Relaxed structures: amorphous Al79Si13Lu8 oxide

A learned potential made each cell by melting and quenching, and DFT then relaxed it at 0 K.

A cell of the glass, with its volume free (Al31Lu3O61Si5), relaxed in r2SCAN+rVV10:
100
Lattice="10.4285 0 0 0 10.4285 0 0 0 10.4285" pbc="T T T"
O 8.77 1.13 0.032
Al 8.007 7.814 0.026
Al 1.381 8.841 0.027
Al 7.351 5.075 0.369
Al 5.806 10.099 0.482
O 6.131 1.413 0.615
Al 9.836 3.928 0.6
O 5.728 5.676 0.638
O 2.446 7.743 0.831
O 8.033 3.56 0.918
O 8.389 6.381 1.01
O 0.259 2.515 1.064
O 7.226 9.095 1.058
O 0.196 9.45 1.203
Al 10.338 0.829 1.419
Al 7.7 1.863 1.357
O 4.652 9.285 1.378
O 4.913 3.512 1.716
Al 4.364 5.251 1.69
Si 3.54 8.287 1.842
O 10.066 4.733 2.147
O 8.831 0.899 2.438
O 2.709 4.988 2.378
O 4.311 6.952 2.401
O 4.101 1.201 2.531
Al 9.351 6.252 2.699
O 1.193 1.078 2.755
O 8.946 8.044 2.849
Al 0.172 8.642 2.811
Si 5.098 2.373 2.921
O 0.718 6.927 2.911
Al 7.296 8.649 2.876
O 6.715 2.1 3.012
O 2.719 9.099 3.027
Al 2.723 0.449 3.232
Lu 0.405 3.05 3.256
Si 1.908 5.891 3.467
O 6.485 7.344 3.728
Al 7.955 1.155 3.994
O 6.908 9.987 3.985
Al 4.702 6.995 4.155
O 0.409 9.465 4.283
O 9.048 2.648 4.381
O 8.978 5.817 4.445
O 2.833 6.813 4.434
O 4.686 2.74 4.492
O 1.129 4.834 4.477
O 5.18 5.38 4.656
O 2.975 0.494 4.989
O 4.743 8.345 5.362
Lu 2.317 8.795 5.377
Lu 7.121 6.203 5.507
Al 10.223 5.326 5.569
Al 6.227 9.417 5.6
O 8.521 0.603 5.651
Al 5.107 4.024 5.731
Al 10.069 10.169 5.666
Al 4.048 1.565 5.847
O 0.439 1.323 6.085
Al 9.333 2.313 6.105
O 5.568 0.711 6.23
O 6.782 3.925 6.322
O 7.632 8.24 6.253
O 10 3.907 6.57
O 0.395 9.014 6.718
O 3.911 3.147 6.789
O 10.403 6.267 7.048
O 2.866 7.733 7.09
O 5.606 6.219 7.207
Al 4.616 7.698 7.303
O 5.727 9.094 7.495
O 2.851 0.606 7.706
Al 1.17 1.264 7.671
O 8.547 2.256 7.868
Al 10.326 7.821 7.871
Al 5.913 0.483 7.981
Al 7.129 3.414 7.963
Al 7.379 8.484 8.016
Al 0.467 4.476 8.08
O 1.442 2.889 8.208
O 2.151 5.165 8.289
Al 3.111 3.615 8.416
O 7.574 10.339 8.467
O 10.322 0.449 8.565
O 6.007 2.2 8.598
Al 2.527 6.837 8.575
Si 8.831 0.933 8.868
O 8.967 8.206 8.94
O 7.074 4.762 9.076
Al 5.528 5.925 9.115
O 4.164 7.102 9.068
O 1.115 7.747 9.132
Si 3.317 0.59 9.288
O 6.72 7.429 9.327
O 4.504 4.312 9.354
O 4.831 10.38 9.38
O 9.965 4.654 9.509
O 3.509 2.148 9.712
Al 5.126 2.769 10.165
O 2.221 10.314 10.171

A cell of the glass, with its volume free (Al31Lu3O61Si5), relaxed in r2SCAN+rVV10:
100
Lattice="10.3318 0 0 0 10.3318 0 0 0 10.3318" pbc="T T T"
O 8.461 3.464 0.092
O 10.314 7.52 0.177
O 4.23 9.197 0.229
O 1.129 10.097 0.204
Al 1.529 3.646 0.434
O 5.882 4.13 0.535
O 0.499 5.041 0.598
O 6.375 10.29 0.56
Al 8.581 7.637 0.743
Lu 1.989 8.146 0.804
Al 4.194 3.45 1.143
O 8.865 9.697 1.202
O 4.661 1.714 1.268
Al 7.339 3.468 1.376
O 6.806 7.616 1.499
Al 0.13 0.016 1.634
Al 5.362 8.69 1.557
O 2.228 3.033 1.897
O 4.059 7.581 2.133
O 7.517 1.851 2.202
Al 0.266 5.731 2.242
O 9.085 6.704 2.342
Al 5.858 1.224 2.454
O 1.11 9.271 2.539
O 4.366 4.436 2.585
O 1.747 6.683 2.618
O 7.207 4.646 2.738
Al 7.375 6.417 2.689
O 10.263 1.384 2.779
O 5.617 9.842 2.929
O 0.207 4.269 3.214
Al 1.315 2.586 3.377
Si 3.099 7.25 3.399
Al 8.679 1.354 3.654
Al 1.894 9.846 3.948
O 2.465 1.178 4.002
O 5.723 2.218 3.983
Si 4.191 4.662 4.125
O 6.896 7.418 4.115
O 8.168 9.974 4.127
Al 6.576 9.187 4.244
Al 6.971 3.783 4.337
O 3.034 8.587 4.285
O 8.458 2.872 4.455
O 3.658 6.156 4.457
O 3.13 3.642 4.842
Al 9.728 4.164 4.8
O 5.566 4.637 5.058
O 8.194 5.119 5.132
O 0.729 2.887 5.175
Lu 4.145 1.643 5.304
O 0.806 9.59 5.29
Al 7.888 6.779 5.44
Al 9.351 9.493 5.495
O 9.394 7.656 5.557
O 5.639 9.71 5.628
O 9.452 0.959 5.767
O 0.531 5.266 5.777
Al 1.939 4.19 6.136
Al 0.45 1.865 6.646
O 3.341 10.164 6.567
O 6.892 1.894 6.837
Al 0.068 6.65 6.792
O 6.866 7.221 6.777
Al 1.73 9.412 6.75
Si 4.7 9.277 6.859
Lu 5.228 5.789 6.99
O 3.119 5.214 7.122
O 1.465 7.738 7.145
O 8.34 9.561 7.052
Al 8.358 1.032 7.225
O 4.543 2.853 7.201
O 4.213 7.754 7.187
O 1.912 2.808 7.313
O 0.96 0.372 7.708
O 9.442 2.494 7.674
Si 6.041 2.725 7.908
Al 7.93 8.075 7.914
O 9.159 6.844 8.021
O 6.492 4.3 8.146
Al 2.305 6.447 8.081
Al 3.271 2.843 8.448
O 0.827 5.565 8.363
O 5.274 9.593 8.366
O 5.6 6.58 9.14
Al 4.551 8.008 9.135
O 3.246 1.206 9.204
O 5.782 1.933 9.247
Al 1.541 0.854 9.308
O 8.466 0.862 9.273
Al 9.324 2.455 9.407
O 2.972 7.241 9.451
Al 9.935 6.033 9.56
O 7.846 8.623 9.581
Al 6.64 5.265 9.709
O 0.692 2.327 9.893
Al 4.841 0.611 9.984
O 3.159 3.801 9.955
O 8.182 6.014 10.211
Si 7.855 10.09 10.299

A cell of the glass, with its volume free (Al31Lu3O61Si5), relaxed in r2SCAN+rVV10:
100
Lattice="10.2988 0 0 0 10.2988 0 0 0 10.2988" pbc="T T T"
Al 9.607 0.486 0.141
Al 1.042 3.091 0.08
O 0.676 6.326 0.087
O 4.965 8.254 0.099
O 0.9 1.309 0.32
Si 6.189 9.414 0.284
O 3.223 6.127 0.585
O 9.868 3.921 0.844
Al 0.626 7.86 0.848
Lu 4.321 2.189 0.855
O 6.362 3.057 0.876
O 2.252 8.644 0.901
O 7.41 8.569 0.934
O 6.002 0.494 1.227
Al 7.355 1.701 1.379
O 2.235 3.283 1.412
Al 3.709 7.669 1.443
Al 5.961 5.246 1.677
O 8.938 0.244 1.916
O 4.536 4.237 1.947
Al 2.927 4.945 2.006
O 7.701 5.087 1.957
Si 8.946 4.1 2.222
O 9.981 7.737 2.305
Al 8.573 8.814 2.266
O 3.224 1.18 2.495
O 5.392 6.759 2.483
O 4.428 9.027 2.508
O 8.392 2.547 2.636
O 2.849 6.785 2.897
Al 2.186 2.538 3.251
Al 5.856 8.246 3.317
Al 9.326 1.122 3.436
Si 3.65 10.181 3.367
O 9.813 4.518 3.487
O 2.186 4.362 3.584
O 7.394 8.943 3.574
O 0.738 1.507 3.757
O 2.299 9.507 3.967
Lu 1.028 7.442 4.09
Al 4.037 6.544 4.228
O 9.808 9.439 4.29
O 4.742 0.265 4.478
O 4.629 4.961 4.533
O 8.244 0.925 4.836
O 3.221 2.492 4.825
O 5.085 7.81 4.862
Al 0.973 10.243 4.874
Al 10.153 4.55 5.182
Al 2.929 4.34 5.265
Al 8.136 9.338 5.269
O 6.115 2.756 5.368
Al 4.651 1.695 5.45
O 10.151 6.276 5.472
O 2.78 6.432 5.52
O 7.782 7.582 5.667
Al 7.801 2.312 5.792
Al 5.535 4.363 5.858
O 9.259 3.259 6.023
O 1.33 3.989 6.053
O 1.249 8.502 6.05
O 6.625 9.744 6.32
O 0.589 0.871 6.36
Al 5.325 8.567 6.425
O 6.882 5.182 6.486
O 4.03 4.141 6.779
Si 7.377 6.652 6.887
Al 10.122 7.38 6.872
Al 0.779 2.616 7.016
Al 2.561 7.522 6.989
O 3.752 9 7.119
O 9.382 9.042 7.051
O 4.722 1.128 7.159
O 7.485 1.811 7.453
Si 0.173 10.115 7.593
Al 6.337 0.539 7.653
O 2.366 2.036 7.737
O 6.042 7.349 7.665
O 8.707 6.576 7.838
O 1.138 6.744 7.93
Al 3.258 0.384 7.977
Al 3.341 3.434 8.213
O 3.543 6.678 8.378
O 1.611 9.813 8.359
O 9.627 0.766 8.564
O 10.262 3.184 8.585
Al 8.629 2.355 8.687
O 7.809 3.946 8.943
O 6.403 9.953 9.096
O 4.741 3.174 9.201
O 2.107 4.243 9.25
Lu 9.541 5.194 9.231
Al 5.086 6.91 9.188
Al 2.181 6.049 9.389
Al 6.245 3.94 9.651
O 3.447 0.552 9.772
O 5.916 5.626 10.11
Al 1.862 10.106 10.196
O 8.302 1.631 10.251
O 0.021 9.217 10.274

A cell of the glass, with its volume free (Al31Lu3O61Si5), relaxed in r2SCAN+rVV10:
100
Lattice="10.5276 0 0 0 10.5276 0 0 0 10.5276" pbc="T T T"
Al 0.749 7.863 -0.001
Al 1.029 3.491 0.114
Lu 5.818 6.29 0.216
Al 3.866 9.223 0.156
O 0.995 1.702 0.315
O 2.446 7.809 0.395
Lu 9.192 5.519 0.471
O 8.047 9.909 0.531
O 6.977 4.558 0.777
O 7.605 7.12 1.043
Al 6.715 0.501 1.079
O 7.5 2.023 1.125
O 0.729 4.832 1.248
O 10.156 7.537 1.341
Al 1.639 0.429 1.421
Al 8.577 8.474 1.469
Si 7.436 3.449 1.854
O 4.594 6.422 1.995
Al 3.143 7.444 1.96
O 4.099 8.995 1.958
O 8.887 4.12 2.265
O 1.103 9.533 2.409
O 2.838 4.103 2.574
Si 1.542 5.046 2.649
O 5.99 0.443 2.708
O 1.784 6.686 2.821
O 2.029 1.243 2.91
Al 0.144 7.963 3.114
O 8.945 8.847 3.124
O 6.643 3.225 3.308
Al 5.01 9.623 3.44
Al 5.498 6.764 3.457
Al 2.704 2.695 3.585
O 6.299 8.336 3.558
Al 9.491 4.829 3.766
O 9.532 6.585 3.785
O 0.645 4.489 3.854
Al 5.923 1.676 4.037
Al 1.726 10.203 3.979
O 4.283 2.193 4.114
O 6.888 5.957 4.126
Al 8.021 7.568 4.097
O 3.446 9.877 4.366
O 4.186 6.984 4.585
O 1.022 8.515 4.682
O 8.56 4.155 5.038
Al 6.699 4.29 4.956
O 5.678 10.401 5.178
O 0.858 0.514 5.284
O 2.268 3.091 5.282
O 4.756 4.531 5.271
O 6.258 2.46 5.696
O 8.297 8.383 5.658
Al 4.088 2.852 5.813
Si 4.048 5.917 5.774
O 2.414 5.885 6.029
Al 1.98 7.698 5.958
Al 7.069 9.622 5.963
Al 4.055 10.182 6.095
O 8.19 0.418 6.261
O 3.484 1.27 6.455
Lu 10.125 9.634 6.474
Al 1.712 1.32 6.6
Al 1.669 4.14 6.592
O 3.38 8.572 6.642
O 6.892 4.747 6.729
Al 8.757 4.664 6.715
Al 7.43 1.848 6.948
O 0.137 4.918 6.97
O 0.718 7.825 7.143
O 6.295 8.509 7.121
O 4.702 6.428 7.194
O 8.815 6.356 7.281
O 8.641 3.028 7.446
O 3.42 3.801 7.362
O 0.99 2.645 7.522
Al 7.732 7.649 7.735
O 1.349 0.021 7.763
Al 10.468 6.459 7.821
Al 4.69 8.264 7.888
Al 5.928 5.401 7.964
O 4.604 10.158 7.993
O 8.743 8.962 8.307
O 6.624 1.301 8.398
Al 9.987 2.644 8.456
O 6.89 6.538 8.871
Si 5.211 0.791 8.957
O 9.788 0.99 8.978
Si 3.765 3.595 8.969
O 4.219 2.055 9.167
O 5.018 4.615 9.245
Al 1.097 0.367 9.451
O 0.035 6.6 9.537
O 4.681 8.026 9.643
Al 9.069 10.062 9.593
O 10.044 3.793 9.763
O 2.491 3.947 9.841
O 0.163 9.499 10.156
O 5.372 0.087 10.465
O 2.586 10.428 10.502

A cell of the glass, with its volume free (Al30Lu4O61Si5), relaxed in r2SCAN+rVV10:
100
Lattice="10.4044 0 0 0 10.4044 0 0 0 10.4044" pbc="T T T"
O 5.969 10.093 0.012
Lu 5.948 3.558 0.078
O 0.69 3.95 0.094
Al 8.048 7.471 0.104
O 9.152 8.853 0.374
Lu 0.555 6.009 0.45
O 4.123 8.218 0.634
Al 2.02 2.964 0.686
O 3.715 3.611 0.679
O 8.825 6.175 0.946
O 3.465 0.752 0.976
Si 5.537 8.9 0.978
O 1.106 1.493 1.053
O 6.698 7.828 1.121
O 8.909 1.57 1.315
O 2.907 6.033 1.51
O 5.947 1.936 1.554
O 7.504 3.953 1.629
Si 3.446 4.56 1.995
O 0.77 7.637 2.005
Al 7.557 2.293 2.142
Al 9.679 8.59 2.07
Al 4.662 0.953 2.168
Al 10.343 1.229 2.295
O 2.079 3.758 2.439
Al 8.34 5.273 2.416
O 5.272 9.686 2.467
Al 2.253 7.134 2.732
O 4.695 4.672 2.954
O 10.007 5.22 3.046
O 10.074 10.043 3.011
O 8.823 7.658 3.347
O 10.387 2.434 3.531
O 4.355 1.692 3.771
Al 0.851 4.059 3.828
O 3.297 8.022 3.766
O 7.344 2.145 3.909
O 7.331 5.357 3.941
O 5.923 7.256 3.891
Al 4.913 8.646 3.852
O 2.039 0.365 4.035
O 1.656 5.991 4.07
Al 10.265 6.731 4.211
Al 5.5 5.55 4.252
Al 5.741 2.494 4.544
Al 0.689 9.834 4.491
Al 7.598 7.035 4.618
Al 2.857 1.594 4.857
O 0.908 8.15 4.86
O 2.422 3.333 5.01
Lu 9.104 2.264 5.262
O 10.253 4.12 5.349
Al 2.497 7.204 5.344
O 5.518 9.389 5.286
O 5.333 4.012 5.377
O 3.965 6.05 5.422
O 9.111 6.76 5.614
Al 3.57 4.404 5.812
O 10.289 0.271 5.852
O 5.499 1.686 6.11
Al 6.263 0.15 6.31
O 7.953 0.456 6.392
O 6.76 7.236 6.397
O 3.363 8.449 6.467
O 2.646 1.082 6.656
O 7.728 3.066 6.732
O 1.44 6.118 6.776
Al 0.241 4.764 6.881
Al 5.174 8.179 6.857
Si 9.281 10.219 7.075
Al 5.488 3.04 7.293
Al 8.412 7.068 7.267
O 3.702 3.58 7.386
Al 2.673 9.815 7.386
O 9.023 8.715 7.555
Al 2.287 2.511 7.747
O 0.704 3.281 7.727
O 9.04 5.239 7.65
O 5.662 9.74 7.718
O 1.242 8.938 7.862
Si 7.95 4.058 7.953
O 6.338 4.575 8.041
Al 1.41 7.2 8.179
O 4.728 7.236 8.342
O 9.768 0.423 8.526
Al 6.007 6.173 8.744
O 5.49 2.067 8.816
O 7.543 6.959 8.905
O 3.409 10.268 8.975
Al 5.153 0.34 9.073
O 10.324 7.22 9.149
Al 10.313 9.097 9.293
O 2.136 1.918 9.427
O 8.146 3.356 9.381
O 2.325 6.47 9.449
Lu 9.949 2.254 9.805
Al 3.897 6.8 10.062
O 5.245 5.616 10.226
Si 2.355 0.42 10.264
O 1.234 9.693 10.318

A cell of the glass, with its volume free (Al31Lu3O61Si5), relaxed in r2SCAN+rVV10:
100
Lattice="10.4155 0 0 0 10.4155 0 0 0 10.4155" pbc="T T T"
O 4.649 2.113 0.126
Si 2.851 4.508 0.098
O 2.266 0.869 0.192
O 4.377 5.001 0.196
O 8.383 8.233 0.293
Si 8.501 1.322 0.544
Si 5.963 2.84 0.796
O 8.91 2.904 0.79
O 6.219 6.361 0.88
Al 9.785 9.17 0.904
O 6.868 1.38 1.065
Al 3.206 1.825 1.221
O 2.616 3.491 1.314
O 2.653 8.473 1.281
O 9.226 0.316 1.543
Al 7.083 7.741 1.479
O 5.683 8.865 1.898
Al 5.102 5.388 1.996
O 5.637 3.677 2.088
Si 9.708 3.402 2.175
O 9.954 4.99 2.171
Lu 1.409 6.413 2.2
Al 4.05 8.071 2.229
O 0.112 8.24 2.163
O 3.616 6.338 2.334
O 4.072 0.741 2.445
Al 5.94 0.188 2.479
O 0.505 2.417 2.465
O 8.043 7.421 2.913
O 8.504 3.1 3.289
O 7.503 10.087 3.291
O 5.95 5.99 3.434
O 6.261 1.593 3.639
O 1.482 10.301 3.656
Al 8.013 1.381 3.751
Lu 8.158 5.368 3.751
Al 0.497 8.787 3.782
Al 3.259 10.389 3.85
Al 0.668 1.454 3.869
O 3.813 8.713 3.901
O 1.514 7.426 4.193
Al 7.954 8.628 4.155
O 4.089 3.397 4.31
O 9.543 1.059 4.557
O 1.803 4.834 4.607
Al 5.216 2.203 4.861
O 9.541 8.989 4.892
O 1.773 2.176 4.956
Si 2.656 3.529 5.018
O 9.6 5.974 5.029
Al 5.81 6.54 5.051
O 4.177 0.744 5.197
Al 2.899 7.751 5.244
O 6.676 8.1 5.283
O 6.924 5.335 5.684
Al 0.698 5.678 5.725
O 4.215 6.658 5.756
Al 9.399 0.031 6.07
O 6.386 2.597 6.144
O 7.573 0.049 6.244
O 2.452 9.217 6.192
O 3.045 3.598 6.619
O 1.757 6.822 6.732
Al 3.704 10.341 6.67
Al 6.687 9.04 6.806
Al 6.723 4.177 6.92
O 9.262 1.639 6.98
O 0.482 4.606 7.192
Al 7.46 1.597 7.287
O 4.983 9.286 7.295
O 0.059 9.736 7.374
Lu 3.672 5.55 7.534
Al 1.164 8.305 7.642
Al 9.968 3.128 7.755
O 3.575 1.159 7.94
O 8.087 3.509 7.876
Al 2.501 2.557 7.956
O 5.517 4.678 8.039
O 7.621 8.346 8.01
O 0.9 1.958 8.269
O 6.372 1.168 8.538
O 10.307 7.123 8.627
Al 0.036 0.456 8.782
Al 4.322 8.52 8.793
O 2.522 8.623 8.772
Al 0.559 5.478 8.878
O 4.81 6.905 8.865
O 2.702 3.946 8.995
Al 8.551 7.431 9.065
Al 4.853 0.899 9.215
O 7.755 5.869 9.275
O 9.999 4.133 9.38
O 8.902 1.008 9.454
Al 8.278 4.207 9.562
Al 5.871 5.622 9.633
O 0.469 9.605 10.01
O 4.429 9.792 9.956
O 6.706 3.785 10.166
O 1.681 5.693 10.371
Al 2.344 9.565 10.368
